Relaxed structures: I-42m Cu2ZnGeS4(001) on Pca21 HfO2(100)

1 cell of Cu2ZnGeS4(001) on 1 of HfO2(100), with [100] along [010]; the film is strained by −4.3% and −4.7% in the plane and +5.6% along its normal. The learned potential PET-MAD placed the film on the substrate, for up to three pairs of terminations. DFT then relaxed up to 6 Å on each side of the interface, with the rest of the substrate held and the rest of the film rigid, and the same atoms of each slab alone.

The interface (10 Cu, 5 Ge, 14 Hf, 28 O, 20 S and 5 Zn atoms), relaxed in r2SCAN+rVV10:
82
Lattice="5.0147 0 0 0 5.0371 0 0 0 60.48" pbc="T T F"
O 0.015 3.817 7.535
O 2.463 1.127 7.721
Hf 1.203 2.534 8.47
Hf 3.792 4.989 8.651
O 2.72 3.434 9.338
O 0.083 1.286 9.587
O 0.11 3.794 10.125
O 2.738 0.844 10.464
Hf 3.818 2.518 11.06
Hf 1.179 5.009 11.385
O 2.18 3.27 11.957
O 4.831 1.26 12.377
O 4.823 3.772 12.684
O 2.146 0.694 13.172
Hf 1.165 2.522 13.69
Hf 3.849 0.003 14.031
O 2.869 3.213 14.549
O 0.203 1.261 15.087
O 0.203 3.779 15.246
O 2.869 0.694 15.783
Hf 3.849 2.522 16.301
Hf 1.165 0.003 16.642
O 2.146 3.213 17.161
O 4.812 1.261 17.698
O 4.812 3.779 17.857
O 2.146 0.694 18.394
Hf 1.165 2.522 18.913
Hf 3.849 0.003 19.254
O 2.869 3.213 19.772
O 0.199 1.257 20.268
O 0.178 3.786 20.554
O 2.848 0.737 20.987
Hf 3.83 2.502 21.56
Hf 1.198 0.009 21.874
O 2.202 3.311 22.419
O 4.908 1.278 22.829
O 4.854 3.808 23.322
O 2.336 0.902 23.588
Hf 1.201 2.473 24.213
Hf 3.845 0.045 24.538
O 2.541 3.624 25.137
O 0.158 1.236 25.399
Cu 1.319 4.601 26.404
S 2.635 1.08 27.381
S 4.779 3.485 27.395
Zn 1.26 2.345 28.737
Ge 3.781 4.87 28.82
S 0 1.068 30.199
S 2.523 3.632 30.183
Cu 3.76 2.352 31.572
Cu 1.263 4.86 31.584
S 2.481 1.117 32.965
S 0.038 3.575 32.964
Ge 1.253 2.34 34.37
Zn 3.761 4.858 34.368
S 0.029 1.113 35.775
S 2.478 3.568 35.776
Cu 3.767 2.346 37.162
Cu 1.258 4.866 37.161
S 2.545 1.056 38.549
S 4.988 3.635 38.549
Zn 1.253 2.339 39.952
Ge 3.761 4.859 39.954
S 4.986 1.049 41.36
S 2.536 3.632 41.359
Cu 3.765 2.348 42.745
Cu 1.259 4.864 42.747
S 2.481 1.117 44.133
S 0.038 3.575 44.133
Ge 1.253 2.34 45.539
Zn 3.761 4.858 45.537
S 0.029 1.113 46.944
S 2.478 3.568 46.945
Cu 1.259 4.867 48.319
Cu 3.77 2.349 48.352
S 2.524 1.052 49.711
S 0.001 3.637 49.711
Ge 3.767 4.859 51.108
Zn 1.26 2.341 51.168
S 4.78 1.208 52.544
S 2.761 3.47 52.545
Cu 1.255 4.848 52.893

The strained slab of I-42m Cu2ZnGeS4(001) alone (10 Cu, 5 Ge, 20 S and 5 Zn atoms), relaxed in r2SCAN+rVV10:
40
Lattice="5.0147 0 0 0 5.0371 0 0 0 40.32" pbc="T T F"
Cu 1.286 4.898 7.223
S 2.791 1.251 7.558
S 4.8 3.503 7.558
Zn 1.287 2.376 8.946
Ge 3.794 4.894 9.012
S 0.027 1.085 10.401
S 2.547 3.666 10.401
Cu 3.795 2.375 11.772
Cu 1.287 4.893 11.797
S 2.506 1.148 13.171
S 0.062 3.606 13.171
Ge 1.278 2.372 14.576
Zn 3.785 4.889 14.575
S 0.054 1.145 15.981
S 2.503 3.599 15.983
Cu 3.792 2.377 17.369
Cu 1.283 4.898 17.367
S 2.57 1.088 18.755
S 5.013 3.667 18.756
Zn 1.278 2.371 20.159
Ge 3.786 4.89 20.161
S 5.011 1.081 21.567
S 2.561 3.663 21.566
Cu 3.79 2.379 22.952
Cu 1.284 4.896 22.953
S 2.506 1.148 24.34
S 0.062 3.606 24.34
Ge 1.278 2.372 25.745
Zn 3.785 4.889 25.743
S 0.054 1.145 27.15
S 2.503 3.599 27.151
Cu 1.284 4.899 28.526
Cu 3.795 2.38 28.558
S 2.549 1.083 29.917
S 0.026 3.669 29.917
Ge 3.792 4.891 31.314
Zn 1.284 2.373 31.374
S 4.805 1.24 32.75
S 2.786 3.501 32.752
Cu 1.28 4.879 33.1
